Relaxed structures: V(110) on CaZrO3(001) (orthorhombic perovskite structure)

The metal film is strained to fit the substrate, and the learned potential PET-MAD placed it. DFT then relaxed the substrate's upper half and the film's two nearest planes, with the rest of the film rigid.

The interface (8 Ca, 24 O, 32 V and 8 Zr atoms), relaxed in r2SCAN+rVV10:
72
Lattice="5.7553 0 0 0 7.9908 0 0 0 29.423" pbc="T T F"
O 4.909 0.064 5.5
O 4.909 3.932 5.5
O 2.657 5.993 5.687
Ca 0.3 5.993 6.01
Ca 0.242 1.998 6.229
O 2.628 1.997 6.313
Zr 3.162 4.067 6.335
Zr 3.163 7.918 6.335
O 1.221 4.354 7.431
O 1.222 7.632 7.431
O 3.927 4.357 8.133
O 3.927 7.628 8.133
O 5.479 1.998 8.465
Zr 0.063 0.003 9.065
Zr 0.062 3.992 9.065
Ca 2.573 5.993 9.083
Ca 3.201 1.997 9.221
O 0.223 5.993 9.666
O 1.729 0.461 10.206
O 1.729 3.535 10.206
O 4.625 0.489 10.78
O 4.638 3.537 10.806
O 3.131 5.996 11.308
Ca 0.31 1.994 11.793
Zr 2.928 0.003 11.866
Zr 2.929 4.001 11.896
Ca 5.548 5.969 11.988
O 2.648 2.006 12.419
O 1.239 7.51 13.061
O 1.287 4.502 13.159
O 4.16 4.48 13.543
O 4.122 7.587 13.545
O 5.598 2.022 14.058
Ca 2.638 6.063 14.443
Ca 3.054 1.938 14.626
Zr 0.009 0.09 14.737
Zr 5.738 3.965 14.791
O 0.485 6.015 15.692
O 1.919 0.25 15.806
O 1.772 3.442 16.032
V 4.781 5.578 17.208
V 3.322 7.623 17.221
V 1.845 1.59 17.341
V 3.367 3.563 17.317
V 1.89 5.441 17.272
V 0.535 7.538 17.297
V 4.761 1.51 17.448
V 0.38 3.472 17.514
V 0.437 5.553 19.515
V 3.299 5.557 19.499
V 1.881 7.531 19.473
V 4.732 7.509 19.52
V 0.414 1.526 19.572
V 3.307 1.528 19.552
V 1.874 3.56 19.569
V 4.716 3.568 19.581
V 1.858 1.554 21.741
V 4.736 1.554 21.741
V 0.419 3.551 21.741
V 3.297 3.551 21.741
V 1.858 5.549 21.741
V 4.736 5.549 21.741
V 0.419 7.547 21.741
V 3.297 7.547 21.741
V 0.419 1.554 23.846
V 3.297 1.554 23.846
V 1.858 3.551 23.846
V 4.736 3.551 23.846
V 0.419 5.549 23.846
V 3.297 5.549 23.846
V 1.858 7.547 23.846
V 4.736 7.547 23.846

The substrate's slab alone (8 Ca, 24 O and 8 Zr atoms), relaxed in r2SCAN+rVV10:
40
Lattice="5.7553 0 0 0 7.9908 0 0 0 29.423" pbc="T T F"
O 4.909 0.064 5.5
O 4.909 3.932 5.5
O 2.657 5.993 5.687
Ca 0.3 5.993 6.01
Ca 0.242 1.998 6.229
O 2.628 1.997 6.313
Zr 3.162 4.067 6.335
Zr 3.163 7.918 6.335
O 1.221 4.354 7.431
O 1.222 7.632 7.431
O 3.927 4.357 8.133
O 3.927 7.628 8.133
O 5.479 1.998 8.465
Zr 0.063 0.003 9.065
Zr 0.062 3.992 9.065
Ca 2.573 5.993 9.083
Ca 3.201 1.997 9.221
O 0.223 5.993 9.666
O 1.729 0.461 10.206
O 1.729 3.535 10.206
O 4.596 0.498 10.775
O 4.596 3.496 10.774
O 3.119 5.993 11.332
Ca 0.329 1.998 11.775
Zr 2.949 0.008 11.929
Zr 2.949 3.987 11.929
Ca 5.46 5.993 11.925
O 2.605 1.998 12.541
O 1.059 4.358 12.864
O 1.059 7.627 12.864
O 4.114 4.352 13.559
O 4.114 7.634 13.559
O 5.518 1.998 14.689
Zr 0.298 4.066 14.662
Zr 0.298 7.919 14.662
Ca 3.133 1.997 14.77
Ca 3.19 5.993 14.979
O 5.546 5.993 15.306
O 2.046 0.061 15.495
O 2.046 3.934 15.495

The strained film alone (32 V atoms), relaxed in r2SCAN+rVV10:
32
Lattice="5.7553 0 0 0 7.9908 0 0 0 29.423" pbc="T T F"
V 1.61 0.997 17.414
V 4.487 0.997 17.414
V 0.171 2.995 17.414
V 3.048 2.995 17.414
V 1.61 4.992 17.414
V 4.487 4.992 17.414
V 0.171 6.99 17.414
V 3.048 6.99 17.414
V 0.167 0.996 19.578
V 3.045 0.996 19.578
V 1.606 2.994 19.578
V 4.483 2.994 19.578
V 0.167 4.992 19.578
V 3.045 4.992 19.578
V 1.606 6.989 19.578
V 4.483 6.989 19.578
V 1.602 0.993 21.771
V 4.479 0.993 21.771
V 0.163 2.991 21.771
V 3.041 2.991 21.771
V 1.602 4.989 21.771
V 4.479 4.989 21.771
V 0.163 6.986 21.771
V 3.041 6.986 21.771
V 0.163 0.993 23.876
V 3.041 0.993 23.876
V 1.602 2.991 23.876
V 4.479 2.991 23.876
V 0.163 4.989 23.876
V 3.041 4.989 23.876
V 1.602 6.986 23.876
V 4.479 6.986 23.876
